Relaxed structures: P-3m1 TiSe2(0001) on R-3m Bi2Te2S(0001)

4 cells of TiSe2(0001) on 3 of Bi2Te2S(0001), with [2-1-10] along [10-10]; the film is strained by +4.0% and +4.0% in the plane and −2.1% along its normal. The learned potential PET-MAD placed the film on the substrate, for up to three pairs of terminations. DFT then relaxed up to 6 Å on each side of the interface, with the rest of the substrate held and the rest of the film rigid, and the same atoms of each slab alone.

The interface (18 Bi, 9 S, 16 Se, 18 Te and 8 Ti atoms), relaxed in r2SCAN+rVV10:
69
Lattice="0 7.3771 0 -6.3888 -3.6886 0 0 0 53.76" pbc="T T F"
Te -6.383 -3.685 7.108
Te -4.253 0.003 7.108
Te -2.124 3.692 7.108
Bi -4.254 -2.454 8.88
Bi -6.384 1.235 8.88
Bi -2.124 1.235 8.88
S -6.384 -1.227 10.622
S -2.125 -1.227 10.622
S -4.254 2.462 10.622
Bi -4.259 0 12.346
Bi 0 0 12.346
Bi -2.13 3.689 12.346
Te -4.259 -2.459 14.123
Te -2.13 1.23 14.123
Te 0 4.918 14.123
Te -2.13 -1.23 17.303
Te -4.259 2.459 17.303
Te 0 2.459 17.303
Bi -4.259 0 19.08
Bi 0 0 19.08
Bi -2.13 3.689 19.08
S -4.259 -2.459 20.81
S -2.13 1.23 20.81
S 0 4.918 20.81
Bi -2.13 -1.23 22.54
Bi -4.259 2.459 22.54
Bi 0 2.459 22.54
Te -4.259 0 24.317
Te 0 0 24.317
Te -2.13 3.689 24.317
Te -4.259 -2.459 27.496
Te -2.13 1.23 27.496
Te 0 4.918 27.496
Bi -2.13 -1.23 29.274
Bi -4.259 2.459 29.274
Bi 0 2.459 29.274
S -4.256 -0.006 30.999
S -0.001 0.006 30.994
S -2.141 3.685 30.997
Bi -4.264 -2.455 32.736
Bi -2.131 1.223 32.729
Bi -0.013 4.915 32.721
Te -2.131 -1.229 34.506
Te -4.273 2.438 34.482
Te -0.002 2.477 34.5
Se -4.011 -0.387 37.852
Se -0.813 1.446 37.876
Se -3.993 3.305 37.894
Se -0.801 5.14 37.861
Ti -5.118 -2.154 39.316
Ti -5.029 1.47 39.343
Ti -1.906 3.295 39.321
Ti -1.843 -0.461 39.355
Se -6.121 -0.395 40.804
Se -2.938 1.459 40.793
Se -6.134 3.298 40.788
Se -2.93 5.146 40.796
Se -4.002 -0.384 43.804
Se -0.807 1.461 43.804
Se -4.002 3.305 43.804
Se -0.807 5.149 43.804
Ti -5.071 -2.241 45.271
Ti -1.876 -0.396 45.271
Ti -5.071 1.448 45.271
Ti -1.876 3.292 45.271
Se -6.133 -0.386 46.733
Se -2.938 1.459 46.733
Se -6.133 3.303 46.733
Se -2.938 5.147 46.733

The strained slab of P-3m1 TiSe2(0001) alone (16 Se and 8 Ti atoms), relaxed in r2SCAN+rVV10:
24
Lattice="0 7.3771 0 -6.3888 -3.6886 0 0 0 22.4" pbc="T T F"
Se -4.023 -0.399 6.767
Se -0.808 1.437 6.771
Se -4 3.284 6.764
Se -0.815 5.139 6.77
Ti -5.112 -2.176 8.235
Ti -1.797 -0.413 8.234
Ti -5.046 1.41 8.236
Ti -1.974 3.314 8.229
Se -6.119 -0.397 9.7
Se -2.944 1.458 9.693
Se -6.143 3.295 9.697
Se -2.936 5.131 9.694
Se -3.998 -0.387 12.67
Se -0.804 1.458 12.67
Se -3.998 3.302 12.67
Se -0.804 5.146 12.67
Ti -5.067 -2.244 14.137
Ti -1.873 -0.399 14.137
Ti -5.067 1.445 14.137
Ti -1.873 3.289 14.137
Se -6.129 -0.389 15.599
Se -2.935 1.456 15.599
Se -6.129 3.3 15.599
Se -2.935 5.144 15.599
